Relaxed structures from a DFT study of a neutral Sb atom on Ge's site in Cl-covered Ge(001)-2×1

They can include metastable forms and reference structures, such as a clean host or a free molecule. Learned potentials proposed many of the starting structures, and made any amorphous part.

A slab (Cl8Ge111H16Sb, net moment 1 μB), relaxed in r2SCAN+rVV10 with the first 32 atoms held:
136
Lattice="11.3144 0 0 0 11.3144 0 0 0 35" pbc="T T F"
H 3.415 0.586 6
H 9.072 0.586 6
H 5.071 2.242 6
H 10.728 2.242 6
H 0.586 3.415 6
H 6.244 3.415 6
H 2.242 5.071 6
H 7.899 5.071 6
H 3.415 6.244 6
H 9.072 6.244 6
H 5.071 7.899 6
H 10.728 7.899 6
H 0.586 9.072 6
H 6.244 9.072 6
H 2.242 10.728 6
H 7.899 10.728 6
Ge 4.243 1.414 7
Ge 9.9 1.414 7
Ge 1.414 4.243 7
Ge 7.072 4.243 7
Ge 4.243 7.072 7
Ge 9.9 7.072 7
Ge 1.414 9.9 7
Ge 7.072 9.9 7
Ge 0 0 8.414
Ge 5.657 0 8.414
Ge 2.829 2.829 8.414
Ge 8.486 2.829 8.414
Ge 0 5.657 8.414
Ge 5.657 5.657 8.414
Ge 2.829 8.486 8.414
Ge 8.486 8.486 8.414
Ge 1.414 1.414 9.818
Ge 7.071 1.414 9.824
Ge 4.243 4.243 9.824
Ge 9.9 4.243 9.818
Ge 1.415 7.071 9.824
Ge 7.072 7.072 9.818
Ge 4.243 9.9 9.818
Ge 9.9 9.9 9.824
Ge 2.829 0 11.227
Ge 8.485 0 11.237
Ge 0 2.829 11.227
Ge 5.656 2.828 11.238
Ge 2.828 5.656 11.238
Ge 8.486 5.658 11.226
Ge 0 8.485 11.237
Ge 5.658 8.486 11.226
Ge 4.238 1.41 12.646
Ge 9.904 1.419 12.643
Ge 1.41 4.238 12.646
Ge 7.076 4.248 12.643
Ge 4.248 7.076 12.643
Ge 9.896 7.067 12.645
Ge 1.419 9.904 12.643
Ge 7.067 9.896 12.645
Ge 0.006 0.006 14.054
Ge 2.821 2.821 14.061
Ge 8.492 2.836 14.055
Ge 5.664 5.664 14.055
Ge 11.308 5.65 14.058
Ge 2.836 8.492 14.055
Ge 8.481 8.481 14.057
Ge 5.65 11.308 14.059
Ge 7.072 1.417 15.449
Ge 4.245 4.245 15.45
Ge 1.417 7.072 15.449
Ge 1.41 1.41 15.49
Ge 9.899 4.241 15.49
Ge 7.073 7.073 15.487
Ge 4.241 9.899 15.49
Ge 9.902 9.902 15.451
Ge 8.487 0.006 16.853
Ge 5.658 2.83 16.855
Ge 11.311 2.825 16.912
Ge 2.83 5.658 16.855
Ge 8.485 5.658 16.909
Ge 0.006 8.487 16.853
Ge 5.658 8.485 16.909
Ge 2.825 11.311 16.912
Ge 4.258 1.437 18.29
Ge 9.874 1.395 18.306
Ge 7.049 4.225 18.298
Ge 1.437 4.258 18.29
Ge 4.225 7.049 18.298
Ge 9.928 7.092 18.289
Ge 1.395 9.874 18.306
Ge 7.092 9.928 18.289
Ge 5.678 0.032 19.7
Ge 8.452 2.809 19.72
Ge 2.854 2.854 19.71
Ge 5.622 5.622 19.718
Ge 0.032 5.678 19.7
Ge 2.809 8.452 19.72
Ge 8.52 8.52 19.69
Ge 11.286 11.286 19.716
Ge 1.415 1.415 21.044
Ge 9.906 4.25 21.044
Ge 7.08 7.08 21.013
Ge 4.25 9.906 21.044
Ge 7.04 1.43 21.203
Ge 4.232 4.232 21.219
Ge 1.43 7.04 21.203
Ge 9.895 9.894 21.203
Ge 2.838 0.009 22.43
Ge 0.009 2.838 22.43
Ge 8.49 5.687 22.407
Ge 5.687 8.49 22.407
Ge 8.464 0.014 22.62
Ge 0.014 8.464 22.621
Ge 5.628 2.824 22.689
Ge 2.824 5.628 22.689
Ge 9.933 1.471 23.926
Ge 7.133 4.333 23.92
Ge 4.333 7.133 23.92
Ge 1.471 9.933 23.926
Ge 4.147 1.358 24.033
Ge 1.358 4.147 24.033
Ge 9.869 7.002 23.957
Ge 7.002 9.869 23.957
Ge 0.444 0.444 25.154
Ge 8.982 3.344 25.178
Ge 10.776 5.115 25.228
Ge 8.085 8.085 25.226
Ge 3.344 8.982 25.178
Ge 5.115 10.775 25.228
Ge 2.208 2.208 25.289
Sb 6.045 6.045 25.611
Cl 4.407 4.408 26.399
Cl 11.173 11.173 27.138
Cl 8.377 2.873 27.193
Cl 2.873 8.377 27.193
Cl 8.688 8.688 27.198
Cl 11.242 5.643 27.26
Cl 5.643 11.242 27.26
Cl 2.35 2.35 27.437

A slab (Cl8Ge111H16Sb), relaxed in r2SCAN+rVV10 with the first 32 atoms held:
136
Lattice="11.3144 0 0 0 11.3144 0 0 0 35" pbc="T T F"
H 3.415 0.586 6
H 9.072 0.586 6
H 5.071 2.242 6
H 10.728 2.242 6
H 0.586 3.415 6
H 6.244 3.415 6
H 2.242 5.071 6
H 7.899 5.071 6
H 3.415 6.244 6
H 9.072 6.244 6
H 5.071 7.899 6
H 10.728 7.899 6
H 0.586 9.072 6
H 6.244 9.072 6
H 2.242 10.728 6
H 7.899 10.728 6
Ge 4.243 1.414 7
Ge 9.9 1.414 7
Ge 1.414 4.243 7
Ge 7.072 4.243 7
Ge 4.243 7.072 7
Ge 9.9 7.072 7
Ge 1.414 9.9 7
Ge 7.072 9.9 7
Ge 0 0 8.414
Ge 5.657 0 8.414
Ge 2.829 2.829 8.414
Ge 8.486 2.829 8.414
Ge 0 5.657 8.414
Ge 5.657 5.657 8.414
Ge 2.829 8.486 8.414
Ge 8.486 8.486 8.414
Ge 1.414 1.415 9.82
Ge 7.072 1.414 9.822
Ge 4.242 4.243 9.822
Ge 9.9 4.243 9.821
Ge 1.414 7.072 9.823
Ge 7.071 7.072 9.821
Ge 4.243 9.9 9.82
Ge 9.9 9.901 9.823
Ge 2.829 0.001 11.23
Ge 8.487 0.001 11.235
Ge 0 2.83 11.231
Ge 5.657 2.829 11.232
Ge 2.83 5.659 11.235
Ge 8.486 5.658 11.231
Ge 0 8.487 11.234
Ge 5.658 8.487 11.231
Ge 4.241 1.413 12.644
Ge 9.903 1.418 12.647
Ge 1.413 4.243 12.645
Ge 7.072 4.244 12.643
Ge 4.246 7.075 12.646
Ge 9.899 7.071 12.645
Ge 1.416 9.903 12.644
Ge 7.07 9.9 12.646
Ge 0.008 0.007 14.058
Ge 2.824 2.825 14.057
Ge 8.491 2.837 14.056
Ge 5.665 5.663 14.056
Ge 11.311 5.655 14.057
Ge 2.835 8.495 14.058
Ge 8.482 8.483 14.058
Ge 5.652 11.311 14.057
Ge 1.416 1.416 15.488
Ge 7.073 1.415 15.457
Ge 4.243 4.246 15.457
Ge 9.898 4.247 15.485
Ge 1.415 7.076 15.458
Ge 7.075 7.071 15.485
Ge 4.244 9.903 15.488
Ge 9.904 9.902 15.458
Ge 2.833 0.005 16.91
Ge 8.487 0 16.865
Ge 5.661 2.834 16.864
Ge 11.312 2.832 16.902
Ge 2.828 5.66 16.865
Ge 8.495 5.668 16.91
Ge 0.005 8.491 16.871
Ge 5.66 8.484 16.902
Ge 4.265 1.438 18.304
Ge 9.887 1.401 18.301
Ge 7.063 4.236 18.296
Ge 1.419 4.266 18.298
Ge 4.229 7.059 18.301
Ge 9.924 7.097 18.316
Ge 1.404 9.891 18.308
Ge 7.094 9.906 18.298
Ge 5.691 0.018 19.702
Ge 8.468 2.816 19.71
Ge 2.846 2.864 19.702
Ge 5.644 5.64 19.71
Ge 0.036 5.695 19.732
Ge 2.811 8.463 19.719
Ge 8.523 8.523 19.733
Ge 11.291 11.298 19.719
Ge 1.415 1.427 21.052
Ge 9.912 4.24 21.066
Ge 7.068 7.084 21.066
Ge 4.255 9.901 21.053
Ge 7.101 1.397 21.185
Ge 4.225 4.273 21.185
Ge 1.43 7.084 21.231
Ge 9.912 9.916 21.232
Ge 8.534 5.706 22.446
Ge 2.816 11.302 22.421
Ge 0.024 2.85 22.459
Ge 5.678 8.51 22.459
Ge 5.567 2.739 22.552
Ge 8.506 0.029 22.679
Ge 2.857 5.679 22.679
Ge 0.015 8.502 22.677
Ge 4.158 1.33 23.966
Ge 10.013 1.472 24.01
Ge 1.397 4.204 23.994
Ge 9.866 7.038 24.028
Ge 4.3 7.185 24.01
Ge 7.032 9.884 23.995
Ge 1.483 9.97 23.997
Sb 7.086 4.259 24.143
Ge 0.57 0.531 25.262
Ge 2.337 2.329 25.25
Ge 10.902 5.212 25.297
Ge 8.04 8.075 25.298
Ge 3.358 9.056 25.262
Ge 5.157 10.823 25.25
Ge 9.225 3.328 25.4
Ge 6.156 6.397 25.401
Cl 5.707 0.101 27.247
Cl 2.932 2.88 27.246
Cl 0.055 0.025 27.291
Cl 0.149 5.791 27.293
Cl 2.853 8.541 27.291
Cl 8.619 8.636 27.294
Cl 8.687 2.833 27.421
Cl 5.661 5.86 27.422

A slab (Cl8Ge111H16Sb), relaxed in r2SCAN+rVV10 with the first 32 atoms held:
136
Lattice="11.3144 0 0 0 11.3144 0 0 0 35" pbc="T T F"
H 3.415 0.586 6
H 9.072 0.586 6
H 5.071 2.242 6
H 10.728 2.242 6
H 0.586 3.415 6
H 6.244 3.415 6
H 2.242 5.071 6
H 7.899 5.071 6
H 3.415 6.244 6
H 9.072 6.244 6
H 5.071 7.899 6
H 10.728 7.899 6
H 0.586 9.072 6
H 6.244 9.072 6
H 2.242 10.728 6
H 7.899 10.728 6
Ge 4.243 1.414 7
Ge 9.9 1.414 7
Ge 1.414 4.243 7
Ge 7.072 4.243 7
Ge 4.243 7.072 7
Ge 9.9 7.072 7
Ge 1.414 9.9 7
Ge 7.072 9.9 7
Ge 0 0 8.414
Ge 5.657 0 8.414
Ge 2.829 2.829 8.414
Ge 8.486 2.829 8.414
Ge 0 5.657 8.414
Ge 5.657 5.657 8.414
Ge 2.829 8.486 8.414
Ge 8.486 8.486 8.414
Ge 1.414 1.414 9.82
Ge 7.072 1.414 9.823
Ge 4.242 4.243 9.823
Ge 9.9 4.243 9.82
Ge 1.414 7.071 9.823
Ge 7.072 7.072 9.82
Ge 4.243 9.9 9.82
Ge 9.9 9.9 9.823
Ge 2.828 0 11.229
Ge 8.486 0 11.237
Ge 0 2.829 11.229
Ge 5.657 2.829 11.233
Ge 2.829 5.657 11.237
Ge 8.486 5.658 11.229
Ge 0 8.486 11.236
Ge 5.657 8.486 11.229
Ge 4.241 1.412 12.642
Ge 9.903 1.417 12.645
Ge 1.411 4.24 12.645
Ge 7.073 4.245 12.642
Ge 4.246 7.075 12.645
Ge 9.898 7.069 12.645
Ge 1.417 9.903 12.645
Ge 7.069 9.897 12.645
Ge 0.005 0.004 14.06
Ge 2.825 2.822 14.057
Ge 8.49 2.835 14.057
Ge 5.663 5.661 14.057
Ge 11.309 5.653 14.06
Ge 2.833 8.491 14.06
Ge 8.482 8.481 14.06
Ge 5.651 11.311 14.057
Ge 1.417 1.413 15.488
Ge 7.073 1.413 15.454
Ge 4.242 4.244 15.454
Ge 9.897 4.244 15.488
Ge 1.413 7.073 15.458
Ge 7.073 7.069 15.488
Ge 4.242 9.903 15.488
Ge 9.901 9.899 15.458
Ge 8.486 0 16.865
Ge 0 2.829 16.904
Ge 5.657 2.829 16.859
Ge 2.829 5.657 16.865
Ge 8.491 5.662 16.916
Ge 0 8.486 16.87
Ge 5.657 8.486 16.904
Ge 2.824 11.309 16.916
Ge 4.261 1.432 18.295
Ge 9.894 1.391 18.297
Ge 7.054 4.225 18.295
Ge 1.42 4.266 18.297
Ge 4.22 7.066 18.296
Ge 9.92 7.092 18.314
Ge 1.394 9.88 18.314
Ge 7.094 9.906 18.296
Ge 5.667 0.001 19.699
Ge 2.829 2.838 19.699
Ge 8.485 2.819 19.7
Ge 0.03 5.688 19.732
Ge 5.648 5.657 19.699
Ge 2.798 8.455 19.732
Ge 8.516 8.516 19.732
Ge 11.284 11.284 19.732
Ge 7.158 1.328 21.134
Ge 1.406 1.413 21.069
Ge 9.909 4.244 21.069
Ge 4.157 4.329 21.134
Ge 7.073 7.08 21.068
Ge 4.242 9.891 21.068
Ge 1.408 7.077 21.238
Ge 9.906 9.894 21.238
Ge 8.514 5.685 22.448
Ge 2.801 11.287 22.448
Ge 0 2.829 22.46
Ge 5.657 8.486 22.46
Sb 5.657 2.829 22.733
Ge 2.815 5.671 22.706
Ge 0 8.486 22.697
Ge 8.499 11.301 22.706
Ge 9.961 1.487 24.011
Ge 1.353 4.17 24.011
Ge 9.846 7.018 24.015
Ge 4.315 7.133 24.011
Ge 6.999 9.839 24.011
Ge 1.468 9.954 24.015
Ge 4.064 1.235 24.119
Ge 7.251 4.422 24.119
Ge 0.49 0.499 25.282
Ge 2.23 2.296 25.325
Ge 9.084 3.361 25.325
Ge 10.825 5.158 25.282
Ge 6.19 6.255 25.325
Ge 7.987 7.996 25.282
Ge 3.328 8.975 25.282
Ge 5.125 10.716 25.325
Cl 2.783 2.832 27.332
Cl 8.532 2.825 27.332
Cl 0.054 5.709 27.288
Cl 5.654 5.703 27.332
Cl 2.777 8.431 27.288
Cl 8.538 8.54 27.288
Cl 5.661 11.268 27.332
Cl 11.26 11.262 27.288

A slab (Cl8Ge111H16Sb), relaxed in r2SCAN+rVV10 with the first 32 atoms held:
136
Lattice="11.3144 0 0 0 11.3144 0 0 0 35" pbc="T T F"
H 3.415 0.586 6
H 9.072 0.586 6
H 5.071 2.242 6
H 10.728 2.242 6
H 0.586 3.415 6
H 6.244 3.415 6
H 2.242 5.071 6
H 7.899 5.071 6
H 3.415 6.244 6
H 9.072 6.244 6
H 5.071 7.899 6
H 10.728 7.899 6
H 0.586 9.072 6
H 6.244 9.072 6
H 2.242 10.728 6
H 7.899 10.728 6
Ge 4.243 1.414 7
Ge 9.9 1.414 7
Ge 1.414 4.243 7
Ge 7.072 4.243 7
Ge 4.243 7.072 7
Ge 9.9 7.072 7
Ge 1.414 9.9 7
Ge 7.072 9.9 7
Ge 0 0 8.414
Ge 5.657 0 8.414
Ge 2.829 2.829 8.414
Ge 8.486 2.829 8.414
Ge 0 5.657 8.414
Ge 5.657 5.657 8.414
Ge 2.829 8.486 8.414
Ge 8.486 8.486 8.414
Ge 1.414 1.415 9.82
Ge 7.072 1.414 9.823
Ge 4.243 4.243 9.823
Ge 9.9 4.243 9.82
Ge 1.414 7.071 9.823
Ge 7.071 7.072 9.82
Ge 4.243 9.9 9.82
Ge 9.9 9.9 9.823
Ge 2.828 0 11.23
Ge 8.485 0 11.236
Ge 0 2.828 11.232
Ge 5.657 2.829 11.234
Ge 2.829 5.657 11.236
Ge 8.485 5.657 11.228
Ge 0 8.486 11.234
Ge 5.657 8.486 11.231
Ge 4.241 1.412 12.645
Ge 9.902 1.416 12.647
Ge 1.413 4.241 12.647
Ge 7.074 4.246 12.643
Ge 4.244 7.074 12.647
Ge 9.897 7.069 12.643
Ge 1.416 9.902 12.645
Ge 7.069 9.899 12.647
Ge 0.007 0.005 14.059
Ge 2.823 2.821 14.059
Ge 8.491 2.836 14.056
Ge 5.665 5.663 14.056
Ge 11.306 5.651 14.056
Ge 2.833 8.494 14.059
Ge 8.479 8.478 14.056
Ge 5.649 11.309 14.059
Ge 1.416 1.413 15.492
Ge 7.07 1.418 15.455
Ge 4.246 4.242 15.455
Ge 9.9 4.242 15.489
Ge 1.41 7.073 15.455
Ge 7.07 7.073 15.49
Ge 4.24 9.902 15.493
Ge 9.9 9.897 15.455
Ge 2.828 0 16.918
Ge 8.485 0 16.856
Ge 0 2.828 16.912
Ge 5.655 2.827 16.869
Ge 2.828 5.657 16.856
Ge 8.485 5.657 16.908
Ge 0.001 8.487 16.869
Ge 5.656 8.487 16.912
Ge 4.26 1.432 18.314
Ge 9.887 1.385 18.3
Ge 7.056 4.228 18.306
Ge 1.443 4.256 18.3
Ge 4.213 7.059 18.3
Ge 9.914 7.086 18.305
Ge 1.396 9.882 18.314
Ge 7.084 9.929 18.3
Ge 5.685 0.03 19.729
Ge 8.44 2.77 19.707
Ge 2.858 2.857 19.729
Ge 5.598 5.612 19.707
Ge 0.058 5.703 19.707
Ge 2.798 8.458 19.729
Ge 8.531 8.544 19.708
Ge 11.286 11.284 19.729
Ge 10 4.143 20.979
Ge 6.971 7.172 20.979
Ge 1.422 1.406 21.061
Ge 4.234 9.909 21.061
Ge 7.072 1.406 21.245
Ge 4.234 4.243 21.245
Ge 1.422 7.071 21.245
Ge 9.899 9.908 21.245
Ge 2.828 0 22.447
Ge 0.029 2.799 22.481
Sb 8.485 5.657 22.485
Ge 5.627 8.515 22.481
Ge 8.485 0 22.694
Ge 5.638 2.81 22.684
Ge 2.828 5.657 22.694
Ge 0.018 8.504 22.684
Ge 4.17 1.342 24.004
Ge 9.962 1.463 24.022
Ge 1.365 4.18 24.022
Ge 4.292 7.134 24.022
Ge 7.009 9.851 24.022
Ge 1.486 9.972 24.004
Ge 7.04 4.212 24.179
Ge 9.931 7.102 24.178
Ge 0.527 0.516 25.276
Ge 2.312 2.301 25.276
Ge 9.028 3.322 25.325
Ge 10.821 5.115 25.325
Ge 6.15 6.199 25.325
Ge 7.943 7.992 25.325
Ge 3.345 9.013 25.276
Ge 5.129 10.798 25.275
Cl 5.664 0.039 27.286
Cl 2.867 2.836 27.287
Cl 2.789 8.478 27.286
Cl 11.307 11.276 27.287
Cl 8.545 2.781 27.352
Cl 0.047 5.598 27.352
Cl 5.609 5.715 27.352
Cl 8.426 8.533 27.352

A slab (Cl8Ge111H16Sb), relaxed in r2SCAN+rVV10 with the first 32 atoms held:
136
Lattice="11.3144 0 0 0 11.3144 0 0 0 35" pbc="T T F"
H 3.415 0.586 6
H 9.072 0.586 6
H 5.071 2.242 6
H 10.728 2.242 6
H 0.586 3.415 6
H 6.244 3.415 6
H 2.242 5.071 6
H 7.899 5.071 6
H 3.415 6.244 6
H 9.072 6.244 6
H 5.071 7.899 6
H 10.728 7.899 6
H 0.586 9.072 6
H 6.244 9.072 6
H 2.242 10.728 6
H 7.899 10.728 6
Ge 4.243 1.414 7
Ge 9.9 1.414 7
Ge 1.414 4.243 7
Ge 7.072 4.243 7
Ge 4.243 7.072 7
Ge 9.9 7.072 7
Ge 1.414 9.9 7
Ge 7.072 9.9 7
Ge 0 0 8.414
Ge 5.657 0 8.414
Ge 2.829 2.829 8.414
Ge 8.486 2.829 8.414
Ge 0 5.657 8.414
Ge 5.657 5.657 8.414
Ge 2.829 8.486 8.414
Ge 8.486 8.486 8.414
Ge 1.414 1.414 9.82
Ge 7.072 1.414 9.824
Ge 4.243 4.243 9.821
Ge 9.9 4.243 9.821
Ge 1.414 7.072 9.824
Ge 7.071 7.072 9.82
Ge 4.243 9.9 9.821
Ge 9.9 9.9 9.822
Ge 2.828 0 11.231
Ge 8.487 -0.001 11.236
Ge 0 2.828 11.231
Ge 5.656 2.83 11.233
Ge 2.83 5.656 11.233
Ge 8.486 5.658 11.231
Ge -0.001 8.487 11.236
Ge 5.658 8.486 11.231
Ge 4.24 1.414 12.644
Ge 9.903 1.415 12.647
Ge 1.414 4.24 12.644
Ge 7.071 4.245 12.644
Ge 4.245 7.072 12.644
Ge 9.897 7.071 12.647
Ge 1.415 9.903 12.647
Ge 7.071 9.897 12.647
Ge 0.005 0.005 14.064
Ge 2.821 2.821 14.061
Ge 8.488 2.834 14.054
Ge 5.665 5.665 14.061
Ge 11.312 5.652 14.054
Ge 2.833 8.488 14.054
Ge 8.481 8.481 14.063
Ge 5.652 11.312 14.054
Ge 1.413 1.413 15.497
Ge 7.075 1.411 15.458
Ge 4.243 4.243 15.455
Ge 9.9 4.243 15.478
Ge 1.411 7.075 15.458
Ge 7.072 7.072 15.497
Ge 4.243 9.9 15.478
Ge 9.9 9.9 15.465
Ge 8.486 0 16.875
Ge 5.657 2.828 16.861
Ge 11.298 2.825 16.908
Ge 2.828 5.658 16.862
Ge 8.502 5.661 16.908
Ge 0 8.486 16.875
Ge 5.661 8.502 16.908
Ge 2.825 11.299 16.908
Ge 4.279 1.401 18.289
Ge 9.882 1.393 18.32
Ge 7.085 4.207 18.289
Ge 1.401 4.279 18.289
Ge 4.207 7.085 18.289
Ge 9.918 7.092 18.32
Ge 1.393 9.882 18.32
Ge 7.092 9.918 18.32
Ge 2.763 2.763 19.636
Ge 5.722 5.722 19.636
Ge 5.687 0.02 19.744
Ge 8.465 2.798 19.744
Ge 0.02 5.687 19.744
Ge 2.798 8.466 19.744
Ge 8.524 8.524 19.741
Ge 11.276 11.276 19.741
Ge 1.389 1.39 21.098
Ge 9.9 4.243 21.079
Ge 7.096 7.096 21.098
Ge 4.243 9.9 21.079
Ge 7.098 1.387 21.241
Ge 1.387 7.098 21.241
Sb 4.243 4.243 21.259
Ge 9.9 9.9 21.256
Ge 11.307 2.834 22.473
Ge 8.493 5.652 22.474
Ge 5.652 8.493 22.474
Ge 2.834 11.308 22.474
Ge 11.304 8.496 22.714
Ge 8.496 11.304 22.714
Ge 5.756 2.73 22.815
Ge 2.73 5.756 22.815
Ge 9.963 1.481 24.03
Ge 9.838 7.004 24.03
Ge 7.004 9.838 24.03
Ge 1.482 9.962 24.03
Ge 4.168 1.321 24.06
Ge 1.321 4.168 24.059
Ge 7.165 4.318 24.06
Ge 4.318 7.165 24.06
Ge 0.521 0.52 25.283
Ge 2.303 2.303 25.304
Ge 9.021 3.344 25.32
Ge 10.78 5.141 25.32
Ge 6.183 6.183 25.304
Ge 7.966 7.966 25.283
Ge 3.344 9.021 25.32
Ge 5.142 10.78 25.32
Cl 5.692 0.015 27.326
Cl 2.836 2.836 27.318
Cl 8.472 2.794 27.326
Cl 0.015 5.691 27.326
Cl 5.65 5.65 27.318
Cl 2.794 8.472 27.326
Cl 8.498 8.497 27.3
Cl 11.303 11.303 27.299

A slab (Cl8Ge111H16Sb), relaxed in r2SCAN+rVV10 with the first 32 atoms held:
136
Lattice="11.3144 0 0 0 11.3144 0 0 0 35" pbc="T T F"
H 3.415 0.586 6
H 9.072 0.586 6
H 5.071 2.242 6
H 10.728 2.242 6
H 0.586 3.415 6
H 6.244 3.415 6
H 2.242 5.071 6
H 7.899 5.071 6
H 3.415 6.244 6
H 9.072 6.244 6
H 5.071 7.899 6
H 10.728 7.899 6
H 0.586 9.072 6
H 6.244 9.072 6
H 2.242 10.728 6
H 7.899 10.728 6
Ge 4.243 1.414 7
Ge 9.9 1.414 7
Ge 1.414 4.243 7
Ge 7.072 4.243 7
Ge 4.243 7.072 7
Ge 9.9 7.072 7
Ge 1.414 9.9 7
Ge 7.072 9.9 7
Ge 0 0 8.414
Ge 5.657 0 8.414
Ge 2.829 2.829 8.414
Ge 8.486 2.829 8.414
Ge 0 5.657 8.414
Ge 5.657 5.657 8.414
Ge 2.829 8.486 8.414
Ge 8.486 8.486 8.414
Ge 1.415 1.414 9.821
Ge 7.072 1.414 9.824
Ge 4.243 4.243 9.823
Ge 9.9 4.242 9.821
Ge 1.415 7.071 9.824
Ge 7.072 7.071 9.818
Ge 4.243 9.9 9.821
Ge 9.901 9.9 9.823
Ge 2.828 0 11.232
Ge 8.487 0 11.236
Ge 0.001 2.828 11.232
Ge 5.656 2.829 11.236
Ge 2.829 5.656 11.236
Ge 8.485 5.658 11.229
Ge 0 8.487 11.236
Ge 5.658 8.484 11.229
Ge 4.24 1.413 12.648
Ge 9.904 1.415 12.648
Ge 1.413 4.239 12.648
Ge 7.073 4.246 12.645
Ge 4.247 7.072 12.645
Ge 9.897 7.07 12.645
Ge 1.416 9.903 12.648
Ge 7.071 9.895 12.644
Ge 0.008 0.007 14.064
Ge 2.822 2.821 14.064
Ge 8.493 2.838 14.054
Ge 11.304 5.65 14.055
Ge 5.662 5.662 14.061
Ge 2.839 8.493 14.055
Ge 8.482 8.481 14.06
Ge 5.651 11.303 14.054
Ge 7.072 1.414 15.445
Ge 1.414 7.071 15.446
Ge 1.415 1.414 15.502
Ge 4.243 4.242 15.462
Ge 9.903 4.24 15.493
Ge 7.072 7.071 15.49
Ge 4.242 9.902 15.493
Ge 9.901 9.9 15.463
Ge 8.489 0.014 16.861
Ge 0 2.829 16.923
Ge 5.655 2.814 16.861
Ge 2.815 5.654 16.861
Ge 8.485 5.657 16.911
Ge 0.015 8.489 16.861
Ge 5.659 8.484 16.911
Ge 2.831 11.313 16.922
Ge 4.259 1.431 18.32
Ge 9.884 1.397 18.32
Ge 7.07 4.197 18.295
Ge 1.432 4.258 18.321
Ge 4.198 7.069 18.295
Ge 9.945 7.073 18.295
Ge 1.398 9.884 18.321
Ge 7.074 9.944 18.295
Ge 5.522 5.521 19.649
Ge 8.621 8.62 19.649
Ge 5.688 0.038 19.743
Ge 2.849 2.848 19.738
Ge 8.455 2.789 19.744
Ge 0.039 5.687 19.744
Ge 2.79 8.454 19.744
Ge 11.294 11.294 19.738
Ge 1.414 1.414 21.082
Ge 9.928 4.214 21.061
Sb 7.071 7.071 21.082
Ge 4.215 9.928 21.061
Ge 7.071 1.413 21.255
Ge 4.213 4.213 21.277
Ge 1.414 7.071 21.255
Ge 9.93 9.929 21.277
Ge 2.82 0.007 22.476
Ge 0.007 2.82 22.476
Ge 8.585 5.557 22.57
Ge 5.557 8.584 22.57
Ge 8.483 0.009 22.709
Ge 5.659 2.817 22.709
Ge 2.818 5.659 22.709
Ge 0.01 8.482 22.709
Ge 4.18 1.349 24.031
Ge 9.963 1.478 24.031
Ge 1.349 4.179 24.03
Ge 1.479 9.962 24.03
Ge 7.124 4.268 24.073
Ge 9.874 7.017 24.073
Ge 4.269 7.123 24.074
Ge 7.018 9.873 24.074
Ge 0.521 0.52 25.282
Ge 2.306 2.306 25.281
Ge 9.017 3.333 25.328
Ge 10.809 5.125 25.327
Ge 6.179 6.178 25.285
Ge 7.964 7.963 25.285
Ge 3.333 9.015 25.328
Ge 5.126 10.808 25.328
Cl 5.645 0.038 27.344
Cl 2.84 2.84 27.297
Cl 8.498 2.787 27.344
Cl 0.041 5.643 27.343
Cl 5.66 5.658 27.308
Cl 2.787 8.495 27.344
Cl 8.484 8.482 27.307
Cl 11.299 11.299 27.297
